Relaxed surfaces of Sr2Pd10H (Cmm2)

Miller indices refer to the conventional cell with roughly a = 5.4 Å, b = 9.6 Å, c = 9.2 Å. A slab's termination, or an adsorbate's site, needn't be the most stable one. Unless it was free, the lattice is the bulk crystal's, which may come from another functional.

A (110) slab (2 H, 20 Pd and 4 Sr atoms), relaxed in r2SCAN with the first 13 atoms held:
26
Lattice="5.4696 0 0 0 8.854 0 0 0 23.2576" pbc="T T F"
Pd 2.731 4.373 6.715
H 4.386 4.96 6.669
Pd 2.806 8.815 6.761
Pd 1.444 2.154 7.333
Pd 1.471 6.616 7.346
Pd 4.16 6.62 7.28
Pd 4.127 2.17 7.351
Pd 0.05 8.811 7.837
Pd 0.082 4.375 7.915
Pd 0.087 2.156 9.622
Sr 2.822 4.394 9.622
Pd 0.087 6.636 9.622
Sr 2.822 8.844 9.622
Pd 0.043 4.38 11.082
Pd 0.127 8.827 11.121
H 1.505 4.925 11.893
Pd 1.495 2.194 11.966
Pd 4.22 2.15 11.967
Pd 1.498 6.646 11.976
Pd 4.226 6.65 11.963
Pd 2.988 4.385 12.801
Pd 2.828 8.831 12.793
Sr 0.224 4.391 14.112
Sr 0.101 8.841 14.093
Pd 2.866 2.182 14.314
Pd 2.914 6.621 14.317

A (110) slab (2 H, 20 Pd and 4 Sr atoms), relaxed in r2SCAN with the first 13 atoms held:
26
Lattice="5.4696 0 0 0 8.854 0 0 0 23.2576" pbc="T T F"
Pd 2.879 2.17 6.442
Pd 2.914 6.62 6.441
Sr 0.223 4.382 6.612
Sr 0.121 8.83 6.635
Pd 2.986 4.378 7.949
Pd 2.85 8.827 7.972
Pd 1.498 2.183 8.793
Pd 4.233 2.156 8.793
H 1.498 4.914 8.793
Pd 4.233 6.636 8.793
Pd 1.498 6.65 8.793
Pd 0.03 4.379 9.622
Pd 0.122 8.827 9.571
Pd 0.101 2.149 11.125
Sr 2.803 4.409 11.116
Pd 0.077 6.643 11.137
Sr 2.831 8.849 11.064
Pd 0.073 4.377 12.818
Pd 0.048 8.812 12.901
Pd 1.435 2.158 13.419
Pd 4.121 2.173 13.384
Pd 1.465 6.614 13.407
Pd 4.156 6.621 13.474
Pd 2.8 8.817 13.937
Pd 2.728 4.374 14.023
H 4.387 4.957 14.08

A (110) slab with O added as an adsorbate (4 H, 1 O, 40 Pd and 8 Sr atoms), relaxed in r2SCAN with the first 26 atoms held:
53
Lattice="5.4696 8.854 0 -5.4696 8.854 0 0 0 23.2576" pbc="T T F"
H -1.084 4.96 6.669
Pd -2.739 13.227 6.715
Pd 2.731 13.227 6.715
H -1.084 13.814 6.669
Pd -2.664 8.815 6.761
Pd 2.806 8.815 6.761
Pd -3.999 6.616 7.346
Pd -1.31 6.62 7.28
Pd 1.471 6.616 7.346
Pd -4.026 11.008 7.333
Pd 1.444 11.008 7.333
Pd -1.31 15.474 7.28
Pd -1.343 11.024 7.351
Pd 4.127 11.024 7.351
Pd -5.42 8.811 7.837
Pd 0.05 8.811 7.837
Pd 0.082 4.375 7.915
Pd 0.082 13.229 7.915
Pd 0.087 2.156 9.622
Sr -2.648 4.394 9.622
Pd 0.087 6.636 9.622
Sr -2.648 8.844 9.622
Sr 2.822 8.844 9.622
Pd 0.087 11.01 9.622
Sr -2.648 13.248 9.622
Pd 0.087 15.49 9.622
Pd 0.037 4.376 11.086
Pd -5.351 8.827 11.119
Pd 0.043 13.239 11.123
Pd 0.121 8.823 11.186
H 1.512 4.899 11.916
Pd -1.253 6.649 11.943
Pd -3.98 11.041 11.949
Pd 1.521 11.046 11.869
Pd -1.255 15.493 11.941
Pd -1.218 2.147 12.006
Pd 1.482 6.625 11.975
Pd -3.983 6.656 11.984
Pd -1.253 11.01 11.959
H 1.409 13.788 12.071
Pd -2.482 4.396 12.743
Pd 2.84 8.811 12.715
Pd -2.586 8.831 12.776
Pd -2.459 13.24 12.789
Sr 0.215 4.412 14.118
Sr -5.353 8.806 14.085
Pd 2.786 11.019 14.222
Pd -2.537 6.622 14.296
Pd 2.907 6.628 14.292
Sr 0.16 9.056 14.319
Pd -2.698 11.034 14.29
Sr 0.235 12.995 14.339
O 1.066 11.017 15.23

A (110) slab with O added as an adsorbate (4 H, 1 O, 40 Pd and 8 Sr atoms), relaxed in r2SCAN with the first 26 atoms held:
53
Lattice="5.4696 8.854 0 -5.4696 8.854 0 0 0 23.2576" pbc="T T F"
H -1.084 4.96 6.669
Pd -2.739 13.227 6.715
Pd 2.731 13.227 6.715
H -1.084 13.814 6.669
Pd -2.664 8.815 6.761
Pd 2.806 8.815 6.761
Pd -3.999 6.616 7.346
Pd -1.31 6.62 7.28
Pd 1.471 6.616 7.346
Pd -4.026 11.008 7.333
Pd 1.444 11.008 7.333
Pd -1.31 15.474 7.28
Pd -1.343 11.024 7.351
Pd 4.127 11.024 7.351
Pd -5.42 8.811 7.837
Pd 0.05 8.811 7.837
Pd 0.082 4.375 7.915
Pd 0.082 13.229 7.915
Pd 0.087 2.156 9.622
Sr -2.648 4.394 9.622
Pd 0.087 6.636 9.622
Sr -2.648 8.844 9.622
Sr 2.822 8.844 9.622
Pd 0.087 11.01 9.622
Sr -2.648 13.248 9.622
Pd 0.087 15.49 9.622
Pd 0.072 4.383 11.128
Pd -5.347 8.825 11.126
Pd 0.132 8.827 11.137
Pd -0.005 13.226 11.148
H 1.46 13.832 11.834
Pd -1.234 2.109 11.938
Pd -1.238 6.687 11.934
Pd 1.491 11.007 11.941
Pd 1.491 6.645 12.018
Pd -3.981 6.695 11.961
Pd -3.967 11.028 11.985
Pd -1.25 10.988 12.005
Pd -1.255 15.514 11.98
H 1.482 4.896 12.069
Pd -2.477 4.379 12.469
Pd -2.473 13.237 12.844
Pd -2.615 8.793 12.882
Pd 2.837 8.867 12.868
Sr -5.358 8.844 14.117
Sr 0.117 8.835 14.127
Sr 0.516 13.263 14.249
Sr -0.079 4.385 14.253
Pd -2.533 6.476 14.294
Pd 2.932 6.641 14.338
Pd -2.632 11.021 14.336
Pd 2.887 11.169 14.284
O -2.523 4.375 14.955
